Relaxed structures from a DFT study of the I2 stacking fault on (0001) in a random wurtzite Ga0.917Sc0.083N alloy

They can include metastable forms and reference structures, such as a clean host or a free molecule. Learned potentials proposed many of the starting structures, and made any amorphous part.

The alloy (Ga66N72Sc6), relaxed in r2SCAN:
144
Lattice="9.6376 -5.5643 0 0 11.1285 0 1.6063 -0.9274 15.6204" pbc="T T T"
Ga 8.011 -4.599 0.322
Ga 3.236 -1.855 0.305
Ga 6.424 -1.855 0.327
Ga 9.647 -1.867 0.315
Ga 4.793 0.908 0.311
Ga 8.048 0.873 0.312
Ga 1.626 0.95 0.325
Ga 3.217 3.712 0.322
Sc 9.636 3.724 0.282
Ga 6.393 3.766 0.3
Ga 1.626 6.456 0.333
Ga 4.815 6.504 0.328
N 6.421 3.856 2.241
N 8.04 -4.606 2.28
N 9.672 -1.882 2.268
N 6.425 -1.849 2.286
N 1.592 0.918 2.285
N 4.719 0.865 2.253
N 8.12 0.855 2.257
N 3.224 3.712 2.284
N 1.629 6.475 2.291
N 4.81 6.523 2.286
N 3.181 9.249 2.261
N 9.625 3.706 2.359
Sc 6.422 1.885 2.841
Ga 6.428 -3.702 2.914
Ga 9.646 -3.715 2.922
Ga 4.775 -0.964 2.9
Ga 8.076 -0.972 2.906
Ga 9.663 1.832 2.925
Ga 3.186 1.854 2.914
Ga 1.617 4.628 2.924
Ga 4.805 4.682 2.927
Ga 8.036 4.682 2.939
Ga 3.206 7.42 2.925
Ga 1.603 10.196 2.936
N 6.438 -3.713 4.868
N 9.657 -3.732 4.883
N 4.728 -0.981 4.85
N 8.126 -0.991 4.855
N 9.626 1.834 4.885
N 3.216 1.873 4.875
N 6.416 1.949 4.915
N 1.625 4.633 4.887
N 4.809 4.666 4.895
N 8.035 4.658 4.898
N 3.196 7.412 4.888
N 1.595 10.193 4.897
Ga 8.059 -2.815 5.519
Ga 3.185 0.018 5.501
Sc 6.429 -0.016 5.531
Ga 9.665 -0.015 5.533
Ga 1.606 2.782 5.518
Ga 4.805 2.821 5.549
Ga 8.044 2.807 5.532
Ga 3.205 5.575 5.534
Ga 6.427 5.572 5.523
Ga 9.643 5.56 5.535
Ga 1.582 8.33 5.519
Ga 4.818 8.313 5.504
N 3.206 0.102 7.449
N 9.644 -5.566 7.498
N 4.908 -2.833 7.456
N 8.049 -2.795 7.481
N 9.625 -0.011 7.504
N 1.587 2.8 7.472
N 4.816 2.811 7.532
N 8.031 2.778 7.491
N 3.202 5.586 7.498
N 6.443 5.561 7.478
N 1.523 8.296 7.473
N 6.43 -0.015 7.594
Ga 8.04 -4.639 8.129
Sc 3.218 -1.852 8.132
Ga 9.629 -1.859 8.131
Ga 4.818 0.936 8.139
Ga 1.6 0.962 8.126
Ga 3.174 3.732 8.114
Ga 6.454 3.727 8.121
Ga 9.617 3.706 8.14
Ga 4.845 6.471 8.122
Ga 6.458 -1.886 8.158
Ga 8.033 0.934 8.158
Ga 1.578 6.48 8.16
N 3.104 3.758 10.047
N 8.049 -4.622 10.084
N 6.433 -1.887 10.113
N 9.609 -1.861 10.086
N 4.811 0.822 10.078
N 1.61 0.936 10.09
N 8.019 0.938 10.108
N 9.654 3.722 10.102
N 6.529 3.768 10.064
N 4.835 6.486 10.082
N 1.584 6.507 10.153
N 3.214 9.256 10.196
Ga 9.641 -5.549 10.727
Ga 8.031 -2.794 10.745
Ga 6.425 -0.034 10.734
Ga 9.593 -0.023 10.73
Ga 1.57 2.794 10.733
Sc 4.818 2.792 10.693
Ga 8.06 2.791 10.744
Ga 3.224 5.568 10.708
Ga 6.46 5.586 10.731
Ga 3.2 -0.009 10.759
Ga 4.831 8.327 10.762
Ga 1.596 8.375 10.776
N 3.334 5.491 12.648
N 9.632 -5.526 12.682
N 8.015 -2.806 12.697
N 9.513 -0.075 12.672
N 3.216 0.038 12.706
N 6.401 -0.013 12.705
N 1.604 2.789 12.697
N 8.028 2.775 12.705
N 6.456 5.559 12.692
N 4.83 8.33 12.71
N 1.599 8.458 12.733
N 4.837 2.764 12.762
Ga 8.032 -4.635 13.347
Ga 6.43 -1.865 13.34
Ga 9.608 -1.893 13.338
Ga 3.25 -1.809 13.322
Ga 1.604 0.935 13.339
Ga 6.427 3.716 13.348
Ga 9.602 3.767 13.326
Sc 1.609 6.449 13.252
Ga 4.857 6.473 13.337
Ga 4.82 0.925 13.361
Ga 7.993 0.917 13.355
Ga 3.234 3.681 13.351
N 8.015 -4.619 15.305
N 6.446 -1.861 15.294
N 9.635 -1.893 15.293
N 3.315 -1.791 15.265
N 1.608 0.922 15.297
N 4.827 0.943 15.311
N 8.031 0.934 15.344
N 3.217 3.689 15.307
N 6.397 3.734 15.299
N 9.543 3.79 15.26
N 1.62 6.388 15.308
N 4.818 6.487 15.296

The alloy (Ga66N72Sc6), relaxed in r2SCAN:
144
Lattice="9.6376 -5.5643 0 0 11.1285 0 -1.6063 -0.9274 15.6202" pbc="T T T"
Ga 8.01 -4.601 0.326
Ga 6.431 -1.858 0.32
Ga 3.244 -1.849 0.314
Ga 4.792 0.909 0.313
Ga 8.048 0.874 0.31
Ga 1.625 0.953 0.324
Ga 0.004 3.703 0.323
Ga 3.214 3.718 0.316
Ga 6.391 3.756 0.306
Ga 1.625 6.46 0.333
Ga 4.819 6.503 0.324
Sc -0.004 9.287 0.265
N 6.417 3.829 2.249
N 8.041 -4.615 2.286
N 3.2 -1.867 2.278
N 6.442 -1.861 2.273
N 1.587 0.923 2.285
N 4.711 0.865 2.256
N 8.125 0.856 2.255
N 0.022 3.698 2.281
N 3.216 3.727 2.273
N 1.632 6.485 2.292
N 4.82 6.519 2.279
N -0.023 9.264 2.335
Ga 6.431 -3.708 2.921
Ga 4.82 -0.966 2.904
Ga 8.059 -0.958 2.926
Ga 1.587 -0.939 2.915
Ga 0.004 1.861 2.92
Ga 3.178 1.876 2.905
Sc 6.421 1.853 2.861
Ga 1.611 4.639 2.928
Ga 4.808 4.678 2.919
Ga 8.028 4.669 2.935
Ga 0.025 7.402 2.928
Ga 3.219 7.422 2.916
N 6.442 -3.73 4.881
N 1.526 -0.973 4.864
N 4.911 -0.987 4.854
N 8.05 -0.935 4.89
N 6.408 1.841 4.94
N 0.005 1.871 4.878
N 3.202 1.962 4.858
N 8.008 4.63 4.898
N 1.598 4.661 4.893
N 4.822 4.657 4.883
N -0.014 7.405 4.895
N 3.226 7.418 4.87
Ga 4.845 -2.811 5.519
Ga 8.031 -2.786 5.519
Ga -0.03 0.015 5.502
Sc 3.222 0.001 5.516
Ga 6.453 -0.017 5.545
Ga 1.595 2.819 5.537
Ga 4.819 2.813 5.532
Ga 8.012 2.768 5.535
Ga -0.005 5.57 5.536
Ga 3.215 5.572 5.518
Ga 6.423 5.562 5.535
Ga 1.608 8.316 5.506
N -0.008 0.1 7.449
N 4.839 -2.794 7.481
N 8.013 -2.769 7.473
N 6.416 -0.017 7.514
N 7.955 2.735 7.488
N 1.608 2.806 7.522
N 4.807 2.779 7.49
N -0.007 5.582 7.5
N 3.232 5.56 7.474
N 6.428 5.56 7.498
N 1.698 8.296 7.457
N 3.22 -0.011 7.581
Ga 8.023 -4.606 8.126
Ga 6.419 -1.863 8.134
Ga 1.605 0.934 8.135
Ga -0.035 3.727 8.11
Ga 3.237 3.729 8.124
Ga 6.401 3.704 8.138
Ga 1.635 6.472 8.121
Ga 4.826 6.49 8.129
Sc 0.012 9.278 8.14
Ga 3.248 -1.882 8.152
Ga 4.821 0.934 8.156
Ga 8.006 0.914 8.164
N -0.107 3.755 10.045
N 8.034 -4.63 10.09
N 3.219 -1.886 10.11
N 6.396 -1.864 10.088
N 1.597 0.82 10.075
N 4.805 0.937 10.106
N 6.438 3.72 10.102
N 3.312 3.768 10.066
N 1.623 6.486 10.081
N 4.834 6.506 10.084
N 8.009 0.941 10.158
N 0.001 9.256 10.203
Ga 4.817 -2.794 10.744
Ga 7.996 -2.772 10.732
Ga 3.212 -0.035 10.734
Ga 6.379 -0.024 10.729
Sc 1.604 2.789 10.696
Ga 4.845 2.79 10.743
Ga 0.014 5.566 10.707
Ga 3.246 5.586 10.733
Ga 6.427 5.578 10.726
Ga -0.014 -0.009 10.762
Ga 8.019 2.811 10.778
Ga 1.62 8.327 10.763
N 0.125 5.49 12.648
N 4.802 -2.806 12.696
N 8.03 -2.775 12.695
N 6.299 -0.075 12.669
N 0.003 0.038 12.709
N 3.187 -0.013 12.704
N 4.814 2.773 12.703
N 8.023 2.894 12.739
N 3.243 5.559 12.693
N 6.42 5.602 12.681
N 1.619 8.33 12.711
N 1.624 2.764 12.765
Sc 8.033 0.881 13.245
Ga 8.028 -4.628 13.342
Ga 3.218 -1.864 13.341
Ga 6.396 -1.893 13.335
Ga 3.215 3.715 13.349
Ga 6.386 3.767 13.326
Ga 1.645 6.474 13.34
Ga 4.82 6.492 13.344
Ga 0.039 9.32 13.324
Ga 1.608 0.925 13.363
Ga 4.779 0.916 13.354
Ga 0.02 3.682 13.352
N 8.031 -4.638 15.302
N 3.239 -1.86 15.295
N 6.424 -1.891 15.288
N 0.109 -1.789 15.27
N 8.045 0.821 15.3
N 1.615 0.945 15.313
N 4.818 0.931 15.341
N 0 3.692 15.308
N 3.187 3.733 15.298
N 6.324 3.789 15.261
N 1.607 6.491 15.301
N 4.805 6.508 15.3

The alloy (Ga66N72Sc6), relaxed in r2SCAN:
144
Lattice="9.6376 -5.5643 0 0 11.1285 0 0 1.8548 15.6202" pbc="T T T"
Ga 6.427 -1.854 0.325
Ga 1.617 0.948 0.315
Ga 4.792 0.909 0.311
Ga 8.059 0.87 0.303
Ga 0.004 3.698 0.324
Ga 3.214 3.711 0.323
Ga 6.391 3.758 0.307
Ga 1.629 6.461 0.333
Ga 4.816 6.51 0.321
Ga 8.006 6.528 0.325
Sc -0.001 9.288 0.282
Ga 3.241 9.279 0.315
N 8.152 0.846 2.243
N 6.431 -1.848 2.282
N 1.568 0.913 2.267
N 4.717 0.869 2.252
N 0.024 3.685 2.284
N 3.219 3.706 2.286
N 6.413 3.829 2.252
N 1.64 6.484 2.291
N 4.812 6.537 2.273
N 8.028 6.515 2.284
N 3.195 9.264 2.28
N 9.627 3.705 2.359
Sc 6.45 1.841 2.835
Ga 9.632 -3.717 2.924
Ga 4.802 -0.951 2.911
Ga 8.063 -0.965 2.922
Ga 3.161 1.836 2.898
Ga 1.616 4.635 2.918
Ga 4.802 4.697 2.906
Ga 8.026 4.67 2.933
Ga 0.039 7.401 2.934
Ga 3.214 7.43 2.931
Ga 6.423 7.432 2.923
Ga 1.601 10.201 2.937
N 3.121 1.805 4.85
N 9.617 -3.722 4.887
N 8.05 -0.952 4.883
N 4.833 -0.932 4.867
N 6.508 1.806 4.907
N 8.011 4.633 4.889
N 1.61 4.652 4.876
N 4.807 4.748 4.858
N 0.02 7.413 4.899
N 3.205 7.449 4.897
N 6.431 7.437 4.883
N 1.598 10.199 4.897
Ga 8.033 -2.789 5.533
Ga 3.219 -0.028 5.506
Ga 6.451 -0.03 5.528
Ga 1.572 2.797 5.499
Sc 4.81 2.788 5.531
Ga 8.062 2.778 5.544
Ga 9.615 5.549 5.521
Ga 0 5.561 5.52
Ga 3.199 5.605 5.536
Ga 6.426 5.593 5.522
Ga 1.602 8.359 5.537
Ga 4.825 8.353 5.52
N 1.597 2.88 7.447
N 8.036 -2.79 7.496
N 3.307 -0.049 7.457
N 6.446 -0.019 7.489
N 9.62 0.013 7.474
N 8.027 2.775 7.514
N 9.555 5.512 7.474
N 3.213 5.587 7.521
N 6.416 5.556 7.483
N 4.841 8.34 7.475
N 1.602 8.367 7.501
N 4.821 2.772 7.594
Ga 6.435 -1.861 8.132
Ga 9.629 -1.825 8.126
Sc 1.614 0.927 8.133
Ga 8.025 0.923 8.131
Ga 3.206 3.717 8.141
Ga 1.572 6.51 8.11
Ga 4.846 6.507 8.121
Ga 8.007 6.483 8.135
Ga 3.244 9.254 8.121
Ga 4.856 0.9 8.156
Ga 6.427 3.715 8.158
Ga 9.616 3.697 8.166
N 1.5 6.538 10.044
N 6.442 -1.842 10.086
N 4.827 0.897 10.112
N 8.004 0.921 10.086
N 3.202 3.605 10.08
N 0.002 3.717 10.091
N 6.413 3.72 10.108
N 4.92 6.549 10.063
N 8.045 6.502 10.099
N 3.231 9.269 10.081
N 1.608 0.91 10.196
N 9.618 3.725 10.159
Ga 8.034 -2.769 10.727
Ga 6.425 -0.011 10.743
Ga 9.603 0.011 10.731
Ga 4.819 2.749 10.734
Ga 7.987 2.76 10.73
Sc 3.211 5.573 10.698
Ga 6.452 5.573 10.744
Ga 1.622 8.349 10.708
Ga 4.854 8.367 10.733
Ga 3.226 -0.019 10.76
Ga 1.592 2.772 10.761
Ga 9.626 5.594 10.776
N 1.731 8.271 12.648
N 8.025 -2.746 12.682
N 3.224 -0.016 12.708
N 6.409 -0.023 12.695
N 7.907 2.707 12.671
N 1.608 2.819 12.708
N 4.794 2.769 12.705
N -0.001 5.571 12.694
N 6.421 5.556 12.706
N 9.629 5.678 12.734
N 4.849 8.34 12.693
N 3.23 5.546 12.767
Sc 0.004 9.232 13.245
Ga 6.426 -1.853 13.344
Ga 9.632 -1.846 13.339
Ga 4.824 0.917 13.339
Ga 8.003 0.887 13.335
Ga 1.644 0.971 13.322
Ga 7.994 6.548 13.329
Ga 3.251 9.257 13.337
Ga 3.214 3.706 13.361
Ga 6.387 3.698 13.355
Ga 1.626 6.463 13.355
Ga 4.821 6.497 13.352
N 9.633 -1.857 15.297
N 6.41 -1.835 15.3
N 4.842 0.922 15.294
N 8.03 0.887 15.288
N 1.711 0.988 15.265
N 3.218 3.724 15.311
N 6.428 3.712 15.345
N 1.607 6.472 15.313
N 4.791 6.516 15.304
N 7.933 6.569 15.265
N 0.019 9.173 15.3
N 3.212 9.276 15.296

The alloy (Ga66N72Sc6), relaxed in r2SCAN:
144
Lattice="9.6376 -5.5643 0 0 11.1285 0 -1.6063 0.9274 15.6213" pbc="T T T"
Ga 8.009 -4.6 0.319
Ga 3.237 -1.854 0.306
Ga 6.428 -1.855 0.32
Ga 1.617 0.948 0.32
Ga 4.796 0.907 0.332
Ga 8.056 0.871 0.302
Ga 0.002 3.7 0.322
Ga 3.216 3.717 0.316
Ga 6.396 3.765 0.302
Ga 1.628 6.459 0.328
Ga 4.816 6.506 0.326
Sc -0.001 9.289 0.286
N 8.143 0.85 2.243
N 6.426 3.85 2.243
N 8.033 -4.608 2.278
N 6.432 -1.853 2.273
N 1.573 0.916 2.275
N 4.721 0.865 2.29
N 0.018 3.69 2.28
N 3.22 3.723 2.272
N 1.637 6.477 2.282
N 4.811 6.52 2.281
N 3.187 9.25 2.265
N -0.01 9.27 2.364
Sc 6.456 1.875 2.834
Ga 6.422 -3.702 2.912
Ga 4.794 -0.984 2.907
Ga 8.056 -0.959 2.922
Ga -0.005 1.855 2.924
Ga 3.159 1.868 2.892
Ga 1.61 4.632 2.92
Ga 4.809 4.676 2.92
Ga 8.035 4.683 2.944
Ga 0.039 7.393 2.923
Ga 3.21 7.417 2.926
Ga 1.608 10.198 2.935
N 4.811 -1.044 4.85
N 3.12 1.922 4.827
N 1.611 -0.93 4.893
N 8.028 -0.933 4.884
N -0.023 1.856 4.884
N 6.512 1.913 4.898
N 1.591 4.644 4.879
N 4.821 4.642 4.884
N 8.041 4.661 4.904
N 0.021 7.396 4.878
N 3.201 7.398 4.885
N 6.419 7.409 4.863
Ga 8.009 -4.618 5.517
Ga 6.43 -1.882 5.514
Ga 1.592 0.94 5.493
Sc 4.806 0.925 5.494
Ga 8.057 0.927 5.527
Ga -0.002 3.706 5.518
Ga 3.195 3.737 5.51
Ga 6.443 3.741 5.545
Ga 1.608 6.479 5.526
Ga 4.819 6.497 5.511
Ga -0.002 9.245 5.498
Ga 3.199 9.239 5.526
N 1.693 0.959 7.435
N 7.949 -4.58 7.464
N 6.416 -1.838 7.478
N 8.018 0.915 7.486
N 0.005 3.704 7.48
N 3.226 3.728 7.477
N 6.425 3.724 7.514
N 1.613 6.466 7.487
N 4.815 6.51 7.466
N -0.008 9.163 7.458
N 3.209 9.27 7.488
N 4.83 0.936 7.574
Ga 4.821 -2.774 8.119
Ga 8.016 -2.755 8.125
Ga 3.232 -0.003 8.147
Ga 6.426 -0.003 8.145
Ga 1.631 2.779 8.098
Ga 4.814 2.796 8.149
Ga 8.015 2.756 8.147
Ga -0.015 5.563 8.104
Ga 3.237 5.578 8.11
Ga 6.399 5.586 8.132
Ga 1.615 8.313 8.118
Sc 0.001 11.121 8.122
N 1.61 2.683 10.05
N -0.082 5.599 10.045
N 4.837 -2.766 10.077
N 8.039 -2.774 10.09
N 3.21 -0.025 10.107
N 6.409 -0.01 10.099
N 4.798 2.796 10.104
N 8.01 2.792 10.147
N 3.304 5.616 10.058
N 6.436 5.581 10.097
N 1.621 8.342 10.079
N 0.002 11.112 10.192
Ga 6.43 -3.69 10.728
Ga 4.815 -0.934 10.738
Ga 8.009 -0.917 10.735
Ga -0.003 1.847 10.749
Ga 3.211 1.823 10.741
Ga 6.376 1.835 10.727
Sc 1.614 4.635 10.729
Ga 4.844 4.648 10.741
Ga 0.015 7.416 10.706
Ga 3.247 7.439 10.725
Ga 8.019 4.666 10.769
Ga 1.616 10.182 10.762
N 0.123 7.343 12.647
N 6.42 -3.669 12.682
N 4.799 -0.948 12.693
N 8.033 -0.919 12.697
N 3.187 1.844 12.71
N 6.299 1.784 12.671
N 0.008 1.895 12.701
N 4.815 4.63 12.704
N 8.023 4.751 12.726
N 3.244 7.413 12.687
N 1.618 10.185 12.71
N 1.626 4.615 12.789
Sc 8.035 2.742 13.245
Ga 4.818 -2.779 13.342
Ga 8.03 -2.773 13.337
Ga 0.036 0.046 13.318
Ga 3.216 -0.008 13.343
Ga 6.396 -0.038 13.329
Ga 6.39 5.622 13.323
Ga 1.646 8.328 13.334
Ga 1.609 2.774 13.376
Ga 4.78 2.773 13.359
Ga 0.018 5.537 13.359
Ga 3.22 5.573 13.354
N 4.802 -2.764 15.299
N 8.03 -2.784 15.296
N 3.234 -0.002 15.299
N 6.423 -0.038 15.284
N 0.102 0.062 15.262
N 8.049 2.683 15.301
N 1.616 2.793 15.326
N -0.001 5.544 15.312
N 3.189 5.59 15.301
N 6.333 5.643 15.259
N 1.608 8.344 15.293
N 4.818 2.787 15.352

The alloy (Ga66N72Sc6), relaxed in r2SCAN:
144
Lattice="9.6376 -5.5643 0 0 11.1285 0 0 -1.8548 15.6201" pbc="T T T"
Ga 8.008 -4.597 0.317
Ga 3.238 -1.854 0.308
Ga 6.43 -1.857 0.32
Ga 1.617 0.948 0.319
Ga 4.795 0.909 0.333
Ga 8.058 0.872 0.304
Ga 0.001 3.699 0.322
Ga 3.216 3.714 0.317
Ga 6.395 3.764 0.301
Ga 1.627 6.459 0.331
Ga 4.818 6.506 0.326
Sc 0 9.288 0.285
N 8.147 0.853 2.246
N 6.422 3.848 2.24
N 8.033 -4.603 2.273
N 3.189 -1.879 2.267
N 6.438 -1.858 2.273
N 1.572 0.917 2.274
N 4.72 0.869 2.292
N 0.016 3.689 2.279
N 3.218 3.716 2.274
N 1.635 6.476 2.287
N 4.814 6.52 2.283
N 9.629 3.707 2.363
Sc 6.458 1.875 2.837
Ga 6.424 -3.705 2.924
Ga 9.632 -3.71 2.927
Ga 4.802 -0.983 2.895
Ga 8.057 -0.957 2.923
Ga 1.609 -0.927 2.935
Ga 3.154 1.862 2.904
Ga 1.609 4.627 2.915
Ga 4.805 4.675 2.918
Ga 8.031 4.688 2.927
Ga 0.04 7.399 2.936
Ga 3.211 7.414 2.926
N 4.829 -1.042 4.829
N 3.108 1.905 4.847
N 6.425 -3.726 4.883
N 9.613 -3.706 4.886
N 1.616 -0.926 4.892
N 8.029 -0.926 4.884
N 6.52 1.909 4.902
N 1.588 4.632 4.868
N 4.811 4.638 4.88
N 8.028 4.672 4.876
N 0.024 7.415 4.9
N 3.2 7.391 4.886
Ga 8.024 -4.628 5.53
Ga 3.222 -1.885 5.496
Ga 6.436 -1.882 5.516
Ga 9.629 -1.855 5.517
Ga 1.571 0.931 5.521
Sc 4.811 0.92 5.49
Ga 8.066 0.929 5.544
Ga 3.19 3.726 5.512
Ga 6.441 3.745 5.523
Ga 9.619 3.723 5.491
Ga 1.605 6.458 5.52
Ga 4.816 6.49 5.521
N 3.298 -1.823 7.438
N 9.552 3.761 7.447
N 8.019 -4.617 7.487
N 9.62 -1.861 7.476
N 6.44 -1.845 7.482
N 1.603 0.921 7.484
N 8.04 0.926 7.514
N 3.218 3.689 7.479
N 6.419 3.735 7.479
N 1.604 6.381 7.474
N 4.82 6.493 7.482
N 4.826 0.944 7.57
Ga 9.615 -5.543 8.121
Ga 4.848 -2.778 8.12
Ga 8.027 -2.778 8.124
Ga 3.223 -0.008 8.125
Ga 6.427 0.002 8.149
Ga 1.587 2.785 8.096
Ga 4.84 2.804 8.132
Ga 8.005 2.796 8.123
Ga 3.23 5.534 8.12
Ga 6.426 5.578 8.126
Sc 1.603 8.343 8.123
Ga 9.627 -0.03 8.157
N 1.522 2.82 10.038
N 4.825 -2.799 10.087
N 8.01 -2.784 10.081
N 3.204 -0.105 10.07
N 0.002 0.006 10.088
N 6.412 0 10.104
N 4.909 2.844 10.077
N 8.042 2.795 10.092
N 3.232 5.563 10.08
N 6.442 5.585 10.082
N 9.621 0.009 10.153
N 1.606 8.33 10.193
Ga 6.422 -3.711 10.734
Ga 9.61 -3.697 10.723
Ga 4.817 -0.959 10.741
Ga 7.988 -0.949 10.732
Sc 3.217 1.854 10.73
Ga 6.45 1.86 10.736
Ga 1.627 4.635 10.706
Ga 4.855 4.664 10.735
Ga 8.033 4.653 10.726
Ga 1.595 -0.938 10.758
Ga 9.625 1.883 10.77
Ga 3.228 7.406 10.754
N 1.733 4.56 12.647
N 6.407 -3.729 12.69
N 7.908 -1 12.673
N 1.611 -0.889 12.706
N 4.795 -0.939 12.71
N 6.422 1.844 12.702
N 0 1.863 12.689
N 9.63 1.968 12.726
N 4.851 4.633 12.694
N 8.025 4.675 12.68
N 3.227 7.405 12.705
N 3.231 1.833 12.789
Sc 0.006 5.523 13.244
Ga 9.635 -5.554 13.334
Ga 4.824 -2.79 13.344
Ga 8.004 -2.821 13.33
Ga 7.996 2.838 13.323
Ga 3.253 5.547 13.335
Ga 6.426 5.569 13.34
Ga 1.644 8.391 13.318
Ga 3.215 -0.009 13.374
Ga 6.387 -0.011 13.359
Ga 1.624 2.754 13.358
Ga 4.826 2.79 13.352
N 9.636 -5.565 15.293
N 4.842 -2.784 15.301
N 8.03 -2.819 15.284
N 1.709 -2.721 15.262
N 3.222 0.01 15.324
N 1.605 2.762 15.312
N 4.794 2.807 15.3
N 7.939 2.862 15.258
N 0.018 5.465 15.299
N 3.214 5.562 15.295
N 6.408 5.583 15.296
N 6.426 0.004 15.351

The alloy (Ga66N72Sc6), relaxed in r2SCAN:
144
Lattice="9.6376 -5.5643 0 0 11.1285 0 1.6063 0.9274 15.6158" pbc="T T T"
Ga 6.429 -1.857 0.326
Ga 9.64 -1.863 0.324
Ga 1.617 0.948 0.323
Ga 4.794 0.907 0.345
Ga 8.062 0.87 0.305
Ga 3.216 3.716 0.321
Sc 9.638 3.725 0.285
Ga 6.397 3.77 0.304
Ga 1.628 6.46 0.332
Ga 4.818 6.506 0.328
Ga 8.008 6.53 0.32
Ga 3.237 9.274 0.311
N 8.155 0.85 2.244
N 6.429 3.86 2.242
N 6.434 -1.857 2.28
N 9.656 -1.87 2.28
N 1.57 0.917 2.277
N 4.719 0.865 2.312
N 3.217 3.719 2.279
N 1.634 6.478 2.285
N 4.815 6.519 2.282
N 8.032 6.522 2.276
N 3.185 9.248 2.27
N 9.632 3.71 2.363
Sc 6.468 1.881 2.811
Ga 9.628 -3.704 2.918
Ga 4.794 -0.993 2.911
Ga 8.056 -0.957 2.926
Ga 9.68 1.839 2.934
Ga 3.148 1.866 2.907
Ga 1.608 4.634 2.924
Ga 4.808 4.675 2.921
Ga 8.04 4.687 2.943
Ga 3.211 7.41 2.923
Ga 6.424 7.421 2.925
Ga 1.609 10.202 2.943
N 3.1 1.912 4.85
N 9.601 -3.692 4.868
N 4.809 -1.062 4.855
N 8.024 -0.926 4.887
N 6.54 1.924 4.867
N 9.663 1.857 4.893
N 1.586 4.649 4.883
N 4.816 4.631 4.882
N 8.047 4.666 4.9
N 3.204 7.377 4.875
N 6.424 7.396 4.882
N 1.618 10.207 4.904
Sc 4.83 0.929 5.434
Ga 6.431 -1.889 5.519
Ga 9.63 -1.85 5.52
Ga 1.55 0.949 5.511
Ga 8.067 0.935 5.53
Ga 3.187 3.731 5.513
Ga 6.449 3.742 5.526
Ga 9.643 3.713 5.521
Ga 1.602 6.486 5.527
Ga 4.817 6.481 5.519
Ga 8.029 6.505 5.525
Ga 3.198 9.21 5.52
N 6.428 -1.859 7.483
N 9.628 -1.839 7.48
N 4.894 0.949 7.496
N 8.049 0.931 7.493
N 1.518 0.98 7.459
N 3.214 3.707 7.479
N 6.434 3.731 7.489
N 9.637 3.712 7.497
N 1.586 6.482 7.483
N 4.824 6.469 7.481
N 8.025 6.509 7.476
N 3.204 9.158 7.473
Ga 8.036 -2.775 8.123
Sc 3.2 -0.014 8.146
Ga 6.456 -0.003 8.135
Ga 9.633 -0.003 8.127
Ga 1.589 2.807 8.12
Ga 4.838 2.783 8.114
Ga 8.025 2.786 8.124
Ga 3.194 5.567 8.099
Ga 6.444 5.579 8.115
Ga 9.608 5.575 8.126
Ga 4.834 8.314 8.117
Ga 1.585 8.317 8.15
N 3.125 5.604 10.039
N 8.05 -2.766 10.079
N 6.436 -0.022 10.099
N 9.614 -0.006 10.084
N 4.82 2.694 10.065
N 1.612 2.79 10.087
N 8.01 2.785 10.085
N 6.515 5.617 10.062
N 9.648 5.575 10.093
N 4.837 8.344 10.079
N 1.583 8.357 10.149
N 3.213 -0.016 10.211
Ga 9.643 -3.695 10.724
Ga 8.031 -0.935 10.738
Ga 6.423 1.824 10.739
Ga 9.586 1.834 10.724
Ga 1.579 4.65 10.725
Sc 4.821 4.644 10.734
Ga 8.054 4.639 10.733
Ga 3.228 7.419 10.703
Ga 6.461 7.439 10.727
Ga 4.837 -0.942 10.759
Ga 3.209 1.851 10.755
Ga 1.592 10.229 10.775
N 3.339 7.343 12.644
N 9.634 -3.671 12.678
N 4.836 -0.942 12.708
N 8.013 -0.948 12.692
N 6.402 1.844 12.71
N 9.51 1.783 12.667
N 3.221 1.897 12.705
N 1.607 4.646 12.69
N 8.028 4.626 12.699
N 6.458 7.412 12.688
N 1.599 10.313 12.73
N 4.838 4.615 12.793
Sc 1.61 8.304 13.24
Ga 8.033 -2.779 13.339
Ga 3.252 0.046 13.315
Ga 6.432 -0.007 13.345
Ga 9.609 -0.038 13.327
Ga 1.605 2.793 13.334
Ga 9.602 5.621 13.32
Ga 4.86 8.328 13.333
Ga 4.823 2.774 13.377
Ga 7.992 2.772 13.361
Ga 3.23 5.538 13.357
Ga 6.433 5.572 13.352
N 8.015 -2.763 15.295
N 6.448 -0.001 15.303
N 9.635 -0.038 15.282
N 3.316 0.063 15.259
N 1.605 2.782 15.293
N 4.83 2.792 15.328
N 3.212 5.545 15.309
N 6.401 5.59 15.299
N 9.546 5.645 15.254
N 1.625 8.247 15.294
N 4.821 8.344 15.292
N 8.031 2.786 15.358
